Relaxed structures from a DFT study of S on Co's site in Co (Fm-3m)

They can include metastable forms and reference structures, such as a clean host or a free molecule. Learned potentials proposed many of the starting structures, and made any amorphous part.

A periodic cell (Co107S, net moment 184.4 μB), relaxed in RPBE:
108
Lattice="0 -10.6665 0 -10.6665 0 0 0 0 -10.6665" pbc="T T T"
Co -7.105 -8.89 -8.895
Co -3.57 -8.89 -8.895
S -0.008 -8.867 -8.891
Co -8.865 -7.084 -8.895
Co -5.337 -7.109 -8.894
Co -1.809 -7.085 -8.895
Co -7.121 -5.34 -8.894
Co -3.553 -5.34 -8.894
Co -0.004 -5.322 -8.895
Co -8.891 -3.556 -8.895
Co -5.337 -3.556 -8.895
Co -1.784 -3.556 -8.895
Co -7.122 -1.771 -8.895
Co -3.552 -1.771 -8.895
Co -0.004 -1.787 -8.895
Co -8.866 -0.027 -8.895
Co -5.337 -0.002 -8.894
Co -1.807 -0.026 -8.895
Co -8.867 -8.89 -7.091
Co -5.337 -8.889 -7.115
Co -1.808 -8.89 -7.09
Co -7.113 -7.109 -7.114
Co -3.561 -7.109 -7.114
Co -0.004 -7.084 -7.089
Co -8.89 -5.332 -7.114
Co -5.337 -5.331 -7.116
Co -1.784 -5.332 -7.114
Co -7.112 -3.556 -7.116
Co -3.562 -3.556 -7.116
Co -0.004 -3.556 -7.115
Co -8.89 -1.78 -7.114
Co -5.337 -1.781 -7.116
Co -1.785 -1.78 -7.114
Co -7.113 -0.003 -7.114
Co -3.561 -0.003 -7.114
Co -0.004 -0.028 -7.089
Co -7.122 -8.889 -5.346
Co -3.553 -8.889 -5.345
Co -0.004 -8.889 -5.328
Co -8.89 -7.109 -5.338
Co -5.337 -7.11 -5.336
Co -1.784 -7.109 -5.337
Co -7.114 -5.333 -5.338
Co -3.56 -5.333 -5.338
Co -0.004 -5.34 -5.345
Co -8.892 -3.556 -5.336
Co -5.337 -3.556 -5.339
Co -1.783 -3.556 -5.336
Co -7.114 -1.779 -5.338
Co -3.56 -1.779 -5.338
Co -0.004 -1.772 -5.345
Co -8.89 -0.003 -5.337
Co -5.337 -0.001 -5.336
Co -1.784 -0.003 -5.337
Co -8.891 -8.889 -3.561
Co -5.337 -8.889 -3.562
Co -1.783 -8.889 -3.561
Co -7.112 -7.11 -3.561
Co -3.563 -7.11 -3.561
Co -0.004 -7.109 -3.561
Co -8.891 -5.331 -3.561
Co -5.337 -5.334 -3.561
Co -1.783 -5.331 -3.561
Co -7.115 -3.556 -3.561
Co -3.559 -3.556 -3.561
Co -0.004 -3.556 -3.561
Co -8.892 -1.781 -3.561
Co -5.337 -1.777 -3.561
Co -1.782 -1.781 -3.561
Co -7.112 -0.001 -3.561
Co -3.562 -0.001 -3.561
Co -0.004 -0.002 -3.561
Co -7.122 -8.889 -1.777
Co -3.553 -8.889 -1.777
Co -0.004 -8.89 -1.794
Co -8.89 -7.109 -1.785
Co -5.337 -7.111 -1.787
Co -1.784 -7.109 -1.785
Co -7.114 -5.333 -1.784
Co -3.56 -5.333 -1.784
Co -0.004 -5.34 -1.777
Co -8.892 -3.556 -1.786
Co -5.337 -3.556 -1.783
Co -1.783 -3.556 -1.786
Co -7.114 -1.779 -1.785
Co -3.56 -1.779 -1.785
Co -0.004 -1.771 -1.777
Co -8.89 -0.003 -1.785
Co -5.337 -0.001 -1.787
Co -1.784 -0.003 -1.785
Co -8.866 -8.89 -0.033
Co -5.337 -8.889 -0.007
Co -1.809 -8.89 -0.034
Co -7.113 -7.109 -0.008
Co -3.561 -7.109 -0.008
Co -0.004 -7.086 -0.032
Co -8.89 -5.332 -0.008
Co -5.337 -5.331 -0.007
Co -1.784 -5.332 -0.008
Co -7.112 -3.556 -0.007
Co -3.562 -3.556 -0.007
Co -0.004 -3.556 -0.008
Co -8.89 -1.78 -0.009
Co -5.337 -1.781 -0.007
Co -1.784 -1.78 -0.008
Co -7.113 -0.003 -0.009
Co -3.561 -0.003 -0.008
Co -0.004 -0.026 -0.032

A periodic cell (Co107S, net moment 180.8 μB), relaxed in RPBE:
108
Lattice="0 -10.6665 0 -10.6665 0 0 0 0 -10.6665" pbc="T T T"
Co -7.103 -8.889 -8.889
Co -3.564 -8.889 -8.889
S 0 -8.889 -8.889
Co -8.863 -7.085 -8.889
Co -5.333 -7.11 -8.889
Co -1.804 -7.085 -8.889
Co -7.118 -5.34 -8.889
Co -3.549 -5.34 -8.889
Co 0 -5.325 -8.889
Co -8.888 -3.555 -8.889
Co -5.333 -3.555 -8.889
Co -1.779 -3.555 -8.889
Co -7.118 -1.771 -8.889
Co -3.549 -1.771 -8.889
Co 0 -1.786 -8.889
Co -8.863 -0.026 -8.889
Co -5.333 -0.001 -8.889
Co -1.804 -0.026 -8.889
Co -8.863 -8.889 -7.085
Co -5.333 -8.889 -7.11
Co -1.804 -8.889 -7.085
Co -7.11 -7.108 -7.108
Co -3.557 -7.108 -7.108
Co 0 -7.085 -7.085
Co -8.885 -5.332 -7.108
Co -5.333 -5.33 -7.11
Co -1.781 -5.332 -7.108
Co -7.108 -3.555 -7.11
Co -3.558 -3.555 -7.11
Co 0 -3.555 -7.11
Co -8.885 -1.779 -7.108
Co -5.333 -1.78 -7.11
Co -1.781 -1.779 -7.108
Co -7.11 -0.003 -7.108
Co -3.557 -0.003 -7.108
Co 0 -0.026 -7.085
Co -7.118 -8.889 -5.34
Co -3.549 -8.889 -5.34
Co 0 -8.889 -5.325
Co -8.885 -7.108 -5.332
Co -5.333 -7.11 -5.33
Co -1.781 -7.108 -5.332
Co -7.109 -5.332 -5.332
Co -3.557 -5.332 -5.332
Co 0 -5.34 -5.34
Co -8.888 -3.555 -5.33
Co -5.333 -3.555 -5.335
Co -1.778 -3.555 -5.33
Co -7.109 -1.779 -5.332
Co -3.557 -1.779 -5.332
Co 0 -1.771 -5.34
Co -8.885 -0.003 -5.332
Co -5.333 -0.001 -5.33
Co -1.781 -0.003 -5.332
Co -8.888 -8.889 -3.555
Co -5.333 -8.889 -3.555
Co -1.779 -8.889 -3.555
Co -7.108 -7.11 -3.555
Co -3.558 -7.11 -3.555
Co 0 -7.11 -3.555
Co -8.888 -5.33 -3.555
Co -5.333 -5.335 -3.555
Co -1.778 -5.33 -3.555
Co -7.113 -3.555 -3.555
Co -3.554 -3.555 -3.555
Co 0 -3.555 -3.555
Co -8.888 -1.78 -3.555
Co -5.333 -1.776 -3.555
Co -1.778 -1.78 -3.555
Co -7.108 -0.001 -3.555
Co -3.558 -0.001 -3.555
Co 0 -0.001 -3.555
Co -7.118 -8.889 -1.771
Co -3.549 -8.889 -1.771
Co 0 -8.889 -1.786
Co -8.885 -7.108 -1.779
Co -5.333 -7.11 -1.78
Co -1.781 -7.108 -1.779
Co -7.109 -5.332 -1.779
Co -3.557 -5.332 -1.779
Co 0 -5.34 -1.771
Co -8.888 -3.555 -1.78
Co -5.333 -3.555 -1.776
Co -1.778 -3.555 -1.78
Co -7.109 -1.779 -1.779
Co -3.557 -1.779 -1.779
Co 0 -1.771 -1.771
Co -8.885 -0.003 -1.779
Co -5.333 -0.001 -1.78
Co -1.781 -0.003 -1.779
Co -8.863 -8.889 -0.026
Co -5.333 -8.889 -0.001
Co -1.804 -8.889 -0.026
Co -7.11 -7.108 -0.003
Co -3.557 -7.108 -0.003
Co 0 -7.085 -0.026
Co -8.885 -5.332 -0.003
Co -5.333 -5.33 -0.001
Co -1.781 -5.332 -0.003
Co -7.108 -3.555 -0.001
Co -3.558 -3.555 -0.001
Co 0 -3.555 -0.001
Co -8.885 -1.779 -0.003
Co -5.333 -1.78 -0.001
Co -1.781 -1.779 -0.003
Co -7.11 -0.003 -0.003
Co -3.557 -0.003 -0.003
Co 0 -0.026 -0.026

A periodic cell (Co107S, net moment 171.7 μB), relaxed in PBEsol:
108
Lattice="0 -10.3999 0 -10.3999 0 0 0 0 -10.3999" pbc="T T T"
Co -6.927 -8.667 -8.667
Co -3.473 -8.667 -8.667
S 0 -8.667 -8.667
Co -8.649 -6.916 -8.667
Co -5.2 -6.933 -8.667
Co -1.751 -6.916 -8.667
Co -6.942 -5.209 -8.667
Co -3.458 -5.209 -8.667
Co 0 -5.193 -8.667
Co -8.666 -3.467 -8.667
Co -5.2 -3.467 -8.667
Co -1.734 -3.467 -8.667
Co -6.942 -1.725 -8.667
Co -3.458 -1.725 -8.667
Co 0 -1.74 -8.667
Co -8.649 -0.018 -8.667
Co -5.2 -0.001 -8.667
Co -1.751 -0.018 -8.667
Co -8.649 -8.667 -6.916
Co -5.2 -8.667 -6.933
Co -1.751 -8.667 -6.916
Co -6.933 -6.931 -6.931
Co -3.467 -6.931 -6.931
Co 0 -6.916 -6.916
Co -8.664 -5.2 -6.931
Co -5.2 -5.198 -6.934
Co -1.736 -5.2 -6.931
Co -6.932 -3.467 -6.934
Co -3.468 -3.467 -6.934
Co 0 -3.467 -6.933
Co -8.664 -1.733 -6.931
Co -5.2 -1.735 -6.934
Co -1.736 -1.733 -6.931
Co -6.933 -0.002 -6.931
Co -3.467 -0.002 -6.931
Co 0 -0.018 -6.916
Co -6.942 -8.667 -5.209
Co -3.458 -8.667 -5.209
Co 0 -8.667 -5.193
Co -8.664 -6.931 -5.2
Co -5.2 -6.934 -5.198
Co -1.736 -6.931 -5.2
Co -6.932 -5.199 -5.199
Co -3.468 -5.199 -5.199
Co 0 -5.209 -5.209
Co -8.667 -3.467 -5.198
Co -5.2 -3.467 -5.202
Co -1.733 -3.467 -5.198
Co -6.932 -1.735 -5.199
Co -3.468 -1.735 -5.199
Co 0 -1.725 -5.209
Co -8.664 -0.002 -5.2
Co -5.2 0.001 -5.198
Co -1.736 -0.002 -5.2
Co -8.666 -8.667 -3.467
Co -5.2 -8.667 -3.467
Co -1.734 -8.667 -3.467
Co -6.932 -6.934 -3.467
Co -3.468 -6.934 -3.467
Co 0 -6.933 -3.467
Co -8.667 -5.198 -3.467
Co -5.2 -5.202 -3.467
Co -1.733 -5.198 -3.467
Co -6.935 -3.467 -3.467
Co -3.465 -3.467 -3.467
Co 0 -3.467 -3.467
Co -8.667 -1.735 -3.467
Co -5.2 -1.732 -3.467
Co -1.733 -1.735 -3.467
Co -6.932 0.001 -3.467
Co -3.468 0.001 -3.467
Co 0 -0.001 -3.467
Co -6.942 -8.667 -1.725
Co -3.458 -8.667 -1.725
Co 0 -8.667 -1.74
Co -8.664 -6.931 -1.733
Co -5.2 -6.934 -1.735
Co -1.736 -6.931 -1.733
Co -6.932 -5.199 -1.735
Co -3.468 -5.199 -1.735
Co 0 -5.209 -1.725
Co -8.667 -3.467 -1.735
Co -5.2 -3.467 -1.732
Co -1.733 -3.467 -1.735
Co -6.932 -1.735 -1.735
Co -3.468 -1.735 -1.735
Co 0 -1.725 -1.725
Co -8.664 -0.002 -1.733
Co -5.2 0.001 -1.735
Co -1.736 -0.002 -1.733
Co -8.649 -8.667 -0.018
Co -5.2 -8.667 -0.001
Co -1.751 -8.667 -0.018
Co -6.933 -6.931 -0.002
Co -3.467 -6.931 -0.002
Co 0 -6.916 -0.018
Co -8.664 -5.2 -0.002
Co -5.2 -5.198 0.001
Co -1.736 -5.2 -0.002
Co -6.932 -3.467 0.001
Co -3.468 -3.467 0.001
Co 0 -3.467 -0.001
Co -8.664 -1.733 -0.002
Co -5.2 -1.735 0.001
Co -1.736 -1.733 -0.002
Co -6.933 -0.002 -0.002
Co -3.467 -0.002 -0.002
Co 0 -0.018 -0.018
